Relaxed structures from a DFT study of C at the Σ3 (112)[1-10] symmetric tilt grain boundary in bcc Mo

They can include metastable forms and reference structures, such as a clean host or a free molecule. Learned potentials proposed many of the starting structures, and made any amorphous part.

A periodic cell (1 C and 119 Mo atoms), relaxed in r2SCAN with the first 18 atoms held:
120
Lattice="8.9117 0 0 4.4559 8.186 0 0 0 25.8702" pbc="T T T"
Mo 2.228 0.467 0
Mo 6.684 0.467 0
Mo 2.228 3.196 0
Mo 6.684 3.196 0
Mo 6.684 5.924 0
Mo 11.14 5.924 0
Mo 4.456 2.271 1.358
Mo 8.912 2.271 1.358
Mo 4.456 5 1.358
Mo 8.912 5 1.358
Mo 4.456 7.728 1.358
Mo 8.912 7.728 1.358
Mo 4.456 2.271 24.513
Mo 8.912 2.271 24.513
Mo 4.456 5 24.513
Mo 8.912 5 24.513
Mo 4.456 7.728 24.513
Mo 8.912 7.728 24.513
Mo 2.227 1.363 2.613
Mo 6.684 1.362 2.613
Mo 6.684 4.092 2.611
Mo 11.138 4.091 2.611
Mo 6.684 6.82 2.611
Mo 11.139 6.82 2.61
Mo 4.454 0.431 3.9
Mo 8.909 0.428 3.904
Mo 4.454 3.157 3.899
Mo 8.909 3.16 3.899
Mo 4.454 5.886 3.9
Mo 8.909 5.886 3.9
Mo 2.224 2.249 5.177
Mo 6.681 2.249 5.178
Mo 6.676 4.979 5.179
Mo 11.141 4.98 5.178
Mo 6.68 7.707 5.181
Mo 11.136 7.706 5.182
Mo 4.452 1.331 6.479
Mo 8.909 1.333 6.466
Mo 4.453 4.056 6.478
Mo 8.908 4.053 6.479
Mo 4.453 6.797 6.48
Mo 8.909 6.789 6.469
Mo 6.685 5.875 7.746
Mo 11.131 5.874 7.747
Mo 2.227 0.428 7.761
Mo 6.679 0.427 7.76
Mo 2.215 3.145 7.753
Mo 6.691 3.145 7.753
Mo 4.451 4.946 9.011
Mo 8.907 4.965 9.042
Mo 4.449 7.685 9.038
Mo 8.907 7.681 9.043
Mo 4.451 2.222 9.053
Mo 8.907 2.205 9.076
Mo 2.21 1.298 10.331
Mo 6.689 1.299 10.332
Mo 2.227 4.025 10.319
Mo 6.673 4.026 10.318
Mo 6.67 6.77 10.292
Mo 11.141 6.768 10.292
Mo 4.448 5.89 11.539
Mo 4.448 0.38 11.579
Mo 4.449 3.117 11.576
Mo 8.905 3.106 11.568
Mo 8.904 5.826 11.591
C 4.446 7.531 12.738
Mo 2.23 2.247 12.897
Mo 6.664 2.246 12.897
Mo 6.671 4.935 12.906
Mo 11.132 4.936 12.908
Mo 6.549 7.647 12.873
Mo 11.254 7.647 12.873
Mo 4.447 0.499 14.264
Mo 8.903 0.65 14.296
Mo 4.447 3.216 14.291
Mo 8.903 3.286 14.281
Mo 4.446 5.948 14.33
Mo 8.903 6.006 14.265
Mo 2.229 1.401 15.541
Mo 6.668 1.401 15.541
Mo 6.675 4.129 15.535
Mo 11.133 4.129 15.535
Mo 6.674 6.864 15.524
Mo 11.133 6.864 15.526
Mo 4.45 2.317 16.822
Mo 8.906 2.334 16.835
Mo 4.45 5.036 16.85
Mo 8.906 5.065 16.824
Mo 4.45 7.768 16.812
Mo 8.905 7.777 16.818
Mo 2.224 0.49 18.1
Mo 6.678 0.49 18.101
Mo 2.219 3.216 18.107
Mo 6.683 3.217 18.107
Mo 6.677 5.948 18.106
Mo 11.136 5.948 18.106
Mo 4.451 1.392 19.399
Mo 8.907 1.389 19.399
Mo 4.451 4.121 19.401
Mo 8.907 4.125 19.401
Mo 4.452 6.852 19.403
Mo 8.908 6.852 19.398
Mo 2.223 2.291 20.688
Mo 6.68 2.291 20.687
Mo 6.68 5.02 20.688
Mo 11.136 5.021 20.688
Mo 6.679 7.747 20.688
Mo 11.135 7.747 20.688
Mo 4.453 0.462 21.97
Mo 8.909 0.463 21.97
Mo 4.453 3.19 21.97
Mo 8.909 3.188 21.968
Mo 4.453 5.919 21.971
Mo 8.909 5.917 21.972
Mo 2.227 1.378 23.258
Mo 6.682 1.378 23.258
Mo 6.683 4.107 23.258
Mo 11.139 4.107 23.258
Mo 6.683 6.836 23.256
Mo 11.139 6.836 23.256

A slab (1 C and 119 Mo atoms), relaxed in r2SCAN with the first 18 atoms held:
120
Lattice="8.9117 0 0 4.4559 8.186 0 0 0 37.14" pbc="T T F"
Mo 4.454 2.361 16.59
Mo 8.91 2.361 16.59
Mo 4.454 5.09 16.59
Mo 8.91 5.09 16.59
Mo 4.454 7.818 16.59
Mo 8.91 7.818 16.59
Mo 2.226 0.507 17.919
Mo 6.682 0.507 17.919
Mo 2.226 3.236 17.919
Mo 6.682 3.236 17.919
Mo 6.682 5.965 17.919
Mo 11.138 5.965 17.919
Mo 4.454 2.205 19.281
Mo 8.91 2.205 19.281
Mo 4.454 4.934 19.281
Mo 8.91 4.934 19.281
Mo 4.454 7.663 19.281
Mo 8.91 7.663 19.281
Mo 4.452 0.483 6.512
Mo 8.908 0.483 6.512
Mo 4.452 3.211 6.512
Mo 8.908 3.211 6.512
Mo 4.452 5.94 6.512
Mo 8.908 5.94 6.512
Mo 2.224 1.407 7.586
Mo 6.68 1.407 7.587
Mo 6.68 4.136 7.586
Mo 11.136 4.136 7.587
Mo 6.68 6.865 7.587
Mo 11.136 6.864 7.587
Mo 4.454 2.393 8.879
Mo 8.91 2.393 8.879
Mo 4.454 5.121 8.879
Mo 8.91 5.121 8.879
Mo 4.454 7.85 8.879
Mo 8.91 7.85 8.879
Mo 2.226 0.547 10.158
Mo 6.682 0.547 10.159
Mo 2.226 3.276 10.159
Mo 6.682 3.276 10.159
Mo 6.682 6.004 10.158
Mo 11.138 6.004 10.159
Mo 4.454 1.451 11.486
Mo 8.91 1.451 11.486
Mo 4.454 4.179 11.486
Mo 8.91 4.179 11.486
Mo 4.454 6.908 11.486
Mo 8.91 6.908 11.486
Mo 2.226 2.342 12.752
Mo 6.682 2.341 12.752
Mo 6.682 5.07 12.752
Mo 11.138 5.07 12.752
Mo 6.682 7.799 12.752
Mo 11.138 7.799 12.752
Mo 4.454 0.536 14.035
Mo 8.91 0.536 14.035
Mo 4.454 3.265 14.035
Mo 8.91 3.265 14.035
Mo 4.454 5.994 14.035
Mo 8.91 5.994 14.035
Mo 2.226 1.451 15.311
Mo 6.682 1.451 15.311
Mo 6.682 4.18 15.311
Mo 11.138 4.18 15.311
Mo 6.682 6.909 15.312
Mo 11.138 6.909 15.311
Mo 2.227 1.327 20.533
Mo 6.683 1.326 20.534
Mo 2.226 4.053 20.533
Mo 6.682 4.055 20.532
Mo 6.683 6.785 20.537
Mo 11.138 6.784 20.533
Mo 4.455 0.4 21.832
Mo 8.911 0.399 21.831
Mo 4.455 3.126 21.833
Mo 8.911 3.126 21.832
Mo 4.453 5.854 21.832
Mo 8.912 5.854 21.833
Mo 2.227 2.221 23.109
Mo 6.683 2.228 23.106
Mo 6.683 4.955 23.101
Mo 11.139 4.956 23.101
Mo 6.683 7.682 23.097
Mo 11.139 7.688 23.1
Mo 4.453 1.3 24.402
Mo 8.914 1.3 24.402
Mo 4.454 4.028 24.397
Mo 8.913 4.029 24.397
Mo 4.463 6.767 24.395
Mo 8.905 6.766 24.396
Mo 11.14 5.881 25.649
Mo 2.228 0.412 25.691
Mo 6.684 0.415 25.657
Mo 2.228 3.122 25.651
Mo 6.684 3.129 25.66
Mo 6.684 5.862 25.663
Mo 4.44 2.237 27.015
Mo 8.927 2.236 27.015
Mo 4.465 4.963 26.966
Mo 8.902 4.963 26.965
Mo 4.464 7.693 26.998
Mo 8.902 7.693 26.998
Mo 11.139 4.135 28.144
Mo 6.683 1.357 28.267
Mo 6.684 4.047 28.264
Mo 6.684 6.769 28.275
Mo 11.139 6.837 28.264
Mo 2.227 1.357 28.392
Mo 4.448 0.311 29.544
Mo 8.919 0.311 29.544
Mo 4.439 5.794 29.542
Mo 8.927 5.793 29.543
Mo 4.36 3.065 29.584
Mo 9.006 3.065 29.583
C 2.227 2.87 29.963
Mo 6.684 2.15 30.614
Mo 6.682 4.847 30.631
Mo 11.14 4.858 30.576
Mo 6.684 7.464 30.625
Mo 11.141 7.665 30.627

A slab (1 C and 120 Mo atoms), relaxed in r2SCAN with the first 18 atoms held:
121
Lattice="8.9117 0 0 4.4559 8.186 0 0 0 37.14" pbc="T T F"
Mo 4.454 2.361 16.59
Mo 8.91 2.361 16.59
Mo 4.454 5.09 16.59
Mo 8.91 5.09 16.59
Mo 4.454 7.818 16.59
Mo 8.91 7.818 16.59
Mo 2.226 0.507 17.919
Mo 6.682 0.507 17.919
Mo 2.226 3.236 17.919
Mo 6.682 3.236 17.919
Mo 6.682 5.965 17.919
Mo 11.138 5.965 17.919
Mo 4.454 2.205 19.281
Mo 8.91 2.205 19.281
Mo 4.454 4.934 19.281
Mo 8.91 4.934 19.281
Mo 4.454 7.663 19.281
Mo 8.91 7.663 19.281
Mo 4.452 0.481 6.512
Mo 8.908 0.482 6.512
Mo 4.452 3.21 6.512
Mo 8.908 3.21 6.512
Mo 4.452 5.939 6.512
Mo 8.908 5.939 6.512
Mo 2.225 1.406 7.586
Mo 6.68 1.406 7.586
Mo 6.68 4.135 7.586
Mo 11.136 4.135 7.586
Mo 6.68 6.864 7.586
Mo 11.136 6.864 7.586
Mo 4.454 2.391 8.879
Mo 8.91 2.391 8.879
Mo 4.454 5.12 8.879
Mo 8.91 5.12 8.879
Mo 4.454 7.849 8.879
Mo 8.91 7.849 8.879
Mo 2.227 0.546 10.158
Mo 6.682 0.546 10.158
Mo 2.227 3.275 10.158
Mo 6.682 3.275 10.158
Mo 6.682 6.003 10.158
Mo 11.138 6.003 10.158
Mo 4.455 1.45 11.486
Mo 8.91 1.45 11.486
Mo 4.455 4.178 11.486
Mo 8.91 4.178 11.486
Mo 4.455 6.907 11.486
Mo 8.91 6.907 11.486
Mo 2.226 2.341 12.752
Mo 6.682 2.341 12.752
Mo 6.682 5.069 12.752
Mo 11.138 5.069 12.752
Mo 6.682 7.798 12.752
Mo 11.138 7.798 12.752
Mo 4.454 0.536 14.034
Mo 8.91 0.535 14.034
Mo 4.455 3.264 14.034
Mo 8.91 3.264 14.035
Mo 4.455 5.993 14.034
Mo 8.911 5.993 14.034
Mo 2.227 1.451 15.311
Mo 6.682 1.451 15.311
Mo 6.682 4.179 15.311
Mo 11.138 4.179 15.311
Mo 6.683 6.908 15.311
Mo 11.138 6.908 15.311
Mo 2.227 1.325 20.535
Mo 6.682 1.325 20.535
Mo 2.226 4.054 20.534
Mo 6.682 4.054 20.534
Mo 6.682 6.783 20.534
Mo 11.138 6.783 20.534
Mo 4.455 0.4 21.828
Mo 8.911 0.399 21.829
Mo 4.455 3.126 21.833
Mo 8.91 3.128 21.829
Mo 4.453 5.854 21.829
Mo 8.91 5.856 21.83
Mo 2.227 2.226 23.105
Mo 6.683 2.226 23.105
Mo 6.684 4.955 23.102
Mo 11.138 4.955 23.103
Mo 6.681 7.683 23.105
Mo 11.141 7.684 23.106
Mo 4.455 1.303 24.4
Mo 8.912 1.307 24.393
Mo 4.455 4.03 24.398
Mo 8.911 4.03 24.393
Mo 4.455 6.764 24.393
Mo 8.911 6.77 24.389
Mo 2.226 0.407 25.666
Mo 6.684 0.407 25.666
Mo 2.231 3.132 25.664
Mo 6.68 3.132 25.664
Mo 6.688 5.858 25.663
Mo 11.134 5.859 25.663
Mo 4.455 2.225 27
Mo 8.911 2.23 26.982
Mo 4.455 4.963 26.983
Mo 8.911 4.975 26.956
Mo 4.455 7.675 26.962
Mo 8.911 7.703 26.986
Mo 2.21 1.348 28.278
Mo 6.701 1.347 28.279
Mo 2.261 4.069 28.272
Mo 6.65 4.07 28.272
Mo 6.693 6.806 28.259
Mo 11.13 6.806 28.26
Mo 8.911 3.24 29.477
Mo 8.911 5.884 29.531
Mo 8.91 0.309 29.576
Mo 4.455 0.419 29.592
Mo 4.454 3.101 29.575
Mo 4.455 5.808 29.564
Mo 6.672 4.91 30.63
Mo 11.149 4.911 30.631
Mo 6.714 7.586 30.642
Mo 11.108 7.584 30.643
Mo 2.026 2.14 30.713
Mo 6.884 2.14 30.713
C 8.91 1.778 31.073

A slab (1 C and 120 Mo atoms), relaxed in r2SCAN with the first 18 atoms held:
121
Lattice="8.9117 0 0 4.4559 8.186 0 0 0 37.14" pbc="T T F"
Mo 4.454 2.361 16.59
Mo 8.91 2.361 16.59
Mo 4.454 5.09 16.59
Mo 8.91 5.09 16.59
Mo 4.454 7.818 16.59
Mo 8.91 7.818 16.59
Mo 2.226 0.507 17.919
Mo 6.682 0.507 17.919
Mo 2.226 3.236 17.919
Mo 6.682 3.236 17.919
Mo 6.682 5.965 17.919
Mo 11.138 5.965 17.919
Mo 4.454 2.205 19.281
Mo 8.91 2.205 19.281
Mo 4.454 4.934 19.281
Mo 8.91 4.934 19.281
Mo 4.454 7.663 19.281
Mo 8.91 7.663 19.281
C 1.083 1.654 5.804
Mo 8.734 0.254 6.355
Mo 4.474 0.51 6.509
Mo 4.475 3.235 6.527
Mo 8.971 3.237 6.492
Mo 4.422 5.848 6.479
Mo 8.9 5.977 6.514
Mo 2.202 1.42 7.472
Mo 6.698 1.43 7.562
Mo 6.66 4.152 7.595
Mo 11.147 4.181 7.613
Mo 6.669 6.849 7.577
Mo 11.106 6.883 7.611
Mo 4.471 2.4 8.9
Mo 8.913 2.389 8.879
Mo 4.452 5.113 8.903
Mo 8.903 5.125 8.887
Mo 4.464 7.82 8.866
Mo 8.905 7.877 8.877
Mo 2.225 0.543 10.164
Mo 6.691 0.547 10.154
Mo 2.227 3.262 10.155
Mo 6.693 3.278 10.168
Mo 6.689 6.013 10.152
Mo 11.13 6.001 10.169
Mo 8.915 1.448 11.479
Mo 4.455 1.452 11.484
Mo 4.461 4.183 11.491
Mo 8.909 4.176 11.488
Mo 4.452 6.911 11.482
Mo 8.913 6.908 11.486
Mo 11.139 5.07 12.749
Mo 6.682 7.802 12.745
Mo 2.229 2.346 12.753
Mo 6.686 2.342 12.754
Mo 6.684 5.074 12.753
Mo 11.141 7.804 12.753
Mo 4.454 0.538 14.034
Mo 8.913 0.538 14.031
Mo 4.455 3.265 14.036
Mo 8.912 3.264 14.034
Mo 4.456 5.995 14.037
Mo 8.912 5.996 14.036
Mo 2.228 1.45 15.311
Mo 6.683 1.451 15.313
Mo 6.684 4.181 15.313
Mo 11.139 4.18 15.314
Mo 6.683 6.91 15.314
Mo 11.139 6.909 15.312
Mo 2.227 1.326 20.534
Mo 6.683 1.326 20.534
Mo 2.227 4.054 20.534
Mo 6.683 4.054 20.534
Mo 6.683 6.783 20.534
Mo 11.139 6.783 20.534
Mo 4.455 0.398 21.832
Mo 8.911 0.398 21.832
Mo 4.455 3.127 21.832
Mo 8.911 3.127 21.832
Mo 4.455 5.856 21.832
Mo 8.911 5.856 21.832
Mo 2.228 2.227 23.104
Mo 6.684 2.227 23.103
Mo 6.684 4.956 23.103
Mo 11.14 4.956 23.103
Mo 6.684 7.685 23.103
Mo 11.14 7.685 23.103
Mo 4.456 1.304 24.397
Mo 8.912 1.304 24.397
Mo 4.456 4.033 24.397
Mo 8.912 4.033 24.397
Mo 4.456 6.761 24.397
Mo 8.912 6.761 24.397
Mo 2.228 0.409 25.66
Mo 6.684 0.409 25.66
Mo 2.228 3.138 25.66
Mo 6.684 3.138 25.66
Mo 6.684 5.866 25.66
Mo 11.14 5.866 25.66
Mo 4.456 2.236 26.988
Mo 8.912 2.236 26.988
Mo 4.456 4.965 26.988
Mo 8.912 4.965 26.988
Mo 4.456 7.693 26.988
Mo 8.912 7.693 26.988
Mo 2.229 1.353 28.266
Mo 6.684 1.353 28.266
Mo 2.229 4.082 28.266
Mo 6.684 4.082 28.266
Mo 6.684 6.81 28.266
Mo 11.14 6.81 28.266
Mo 4.456 0.369 29.557
Mo 8.912 0.369 29.557
Mo 4.456 3.098 29.558
Mo 8.912 3.098 29.558
Mo 4.456 5.826 29.558
Mo 8.912 5.826 29.558
Mo 2.229 2.174 30.635
Mo 6.685 2.174 30.635
Mo 6.685 4.902 30.635
Mo 11.14 4.902 30.635
Mo 6.685 7.631 30.635
Mo 11.14 7.631 30.635

A slab (1 C and 120 Mo atoms), relaxed in r2SCAN with the first 18 atoms held:
121
Lattice="8.9117 0 0 4.4559 8.186 0 0 0 37.14" pbc="T T F"
Mo 4.454 2.361 16.59
Mo 8.91 2.361 16.59
Mo 4.454 5.09 16.59
Mo 8.91 5.09 16.59
Mo 4.454 7.818 16.59
Mo 8.91 7.818 16.59
Mo 2.226 0.507 17.919
Mo 6.682 0.507 17.919
Mo 2.226 3.236 17.919
Mo 6.682 3.236 17.919
Mo 6.682 5.965 17.919
Mo 11.138 5.965 17.919
Mo 4.454 2.205 19.281
Mo 8.91 2.205 19.281
Mo 4.454 4.934 19.281
Mo 8.91 4.934 19.281
Mo 4.454 7.663 19.281
Mo 8.91 7.663 19.281
Mo 4.452 8.002 5.997
Mo 4.454 0.481 6.502
Mo 4.453 3.061 6.504
Mo 4.453 5.694 6.505
Mo 8.909 5.983 6.465
Mo 8.909 3.308 6.55
C 8.909 1.316 7.245
Mo 6.709 6.845 7.526
Mo 11.109 6.845 7.527
Mo 2.146 1.386 7.561
Mo 6.761 1.384 7.561
Mo 6.696 4.124 7.606
Mo 11.12 4.126 7.605
Mo 4.455 7.837 8.761
Mo 4.454 2.358 8.883
Mo 4.455 5.08 8.902
Mo 8.91 5.152 8.89
Mo 8.911 7.859 8.87
Mo 8.911 2.465 9.018
Mo 2.215 0.54 10.138
Mo 6.694 0.539 10.138
Mo 6.675 6.014 10.139
Mo 11.147 6.014 10.139
Mo 2.231 3.275 10.184
Mo 6.679 3.275 10.183
Mo 4.455 1.442 11.484
Mo 8.911 1.434 11.487
Mo 4.455 4.168 11.488
Mo 8.91 4.202 11.51
Mo 4.454 6.913 11.455
Mo 8.91 6.914 11.479
Mo 6.679 7.797 12.746
Mo 11.141 7.797 12.746
Mo 2.224 2.342 12.753
Mo 6.684 2.342 12.754
Mo 6.678 5.079 12.752
Mo 11.142 5.079 12.752
Mo 4.454 0.537 14.029
Mo 8.91 0.531 14.03
Mo 4.454 3.264 14.035
Mo 8.91 3.267 14.036
Mo 4.454 5.992 14.038
Mo 8.911 5.999 14.041
Mo 2.227 1.45 15.312
Mo 6.682 1.451 15.312
Mo 6.683 4.181 15.315
Mo 11.137 4.18 15.315
Mo 6.682 6.91 15.31
Mo 11.139 6.91 15.31
Mo 2.227 1.326 20.534
Mo 6.683 1.326 20.534
Mo 2.227 4.054 20.534
Mo 6.683 4.054 20.534
Mo 6.683 6.783 20.534
Mo 11.139 6.783 20.534
Mo 4.455 0.399 21.833
Mo 8.911 0.398 21.832
Mo 4.455 3.127 21.832
Mo 8.911 3.127 21.833
Mo 4.455 5.856 21.832
Mo 8.911 5.856 21.832
Mo 2.228 2.228 23.104
Mo 6.684 2.228 23.104
Mo 6.684 4.956 23.103
Mo 11.14 4.956 23.103
Mo 6.684 7.685 23.104
Mo 11.14 7.685 23.104
Mo 4.457 1.304 24.397
Mo 8.912 1.304 24.398
Mo 4.457 4.033 24.397
Mo 8.912 4.033 24.397
Mo 4.456 6.762 24.398
Mo 8.912 6.761 24.398
Mo 2.229 0.409 25.661
Mo 6.684 0.409 25.661
Mo 2.229 3.138 25.661
Mo 6.684 3.138 25.661
Mo 6.684 5.867 25.661
Mo 11.14 5.867 25.661
Mo 4.456 2.236 26.988
Mo 8.912 2.236 26.988
Mo 4.456 4.965 26.988
Mo 8.912 4.965 26.988
Mo 4.456 7.694 26.989
Mo 8.912 7.694 26.988
Mo 2.229 1.353 28.266
Mo 6.685 1.353 28.266
Mo 2.229 4.082 28.266
Mo 6.685 4.082 28.266
Mo 6.685 6.811 28.266
Mo 11.141 6.811 28.266
Mo 4.456 0.369 29.558
Mo 8.912 0.369 29.558
Mo 4.456 3.098 29.558
Mo 8.912 3.098 29.558
Mo 4.456 5.826 29.558
Mo 8.912 5.827 29.558
Mo 2.229 2.174 30.636
Mo 6.685 2.174 30.636
Mo 6.685 4.903 30.636
Mo 11.141 4.903 30.636
Mo 6.685 7.631 30.636
Mo 11.141 7.632 30.636
